Relaxed surfaces of Ba3Ni2O6 (I4/mmm)

Miller indices refer to the conventional cell with roughly a = 4.0 Å, c = 21.6 Å. A slab's termination, or an adsorbate's site, needn't be the most stable one. Unless it was free, the lattice is the bulk crystal's, which may come from another functional.

A (001) slab (6 Ba, 4 Ni and 12 O atoms, net moment 0.1 μB), relaxed in r2SCAN:
22
Lattice="3.9047 0 0 0 3.9047 0 0 0 34.8383" pbc="T T F"
O 1.952 1.952 7.947
Ba 0 0 8.151
Ni 1.952 1.952 9.825
O 1.952 0 10.117
O 0 1.952 10.117
Ba 0 0 12.048
O 1.952 0 13.928
O 0 1.952 13.928
Ni 1.952 1.952 14.255
Ba 0 0 15.939
O 1.952 1.952 16.163
O 0 0 18.675
Ba 1.952 1.952 18.899
Ni 0 0 20.583
O 1.952 0 20.91
O 0 1.952 20.91
Ba 1.952 1.952 22.79
O 1.952 0 24.721
O 0 1.952 24.721
Ni 0 0 25.013
Ba 1.952 1.952 26.687
O 0 0 26.892
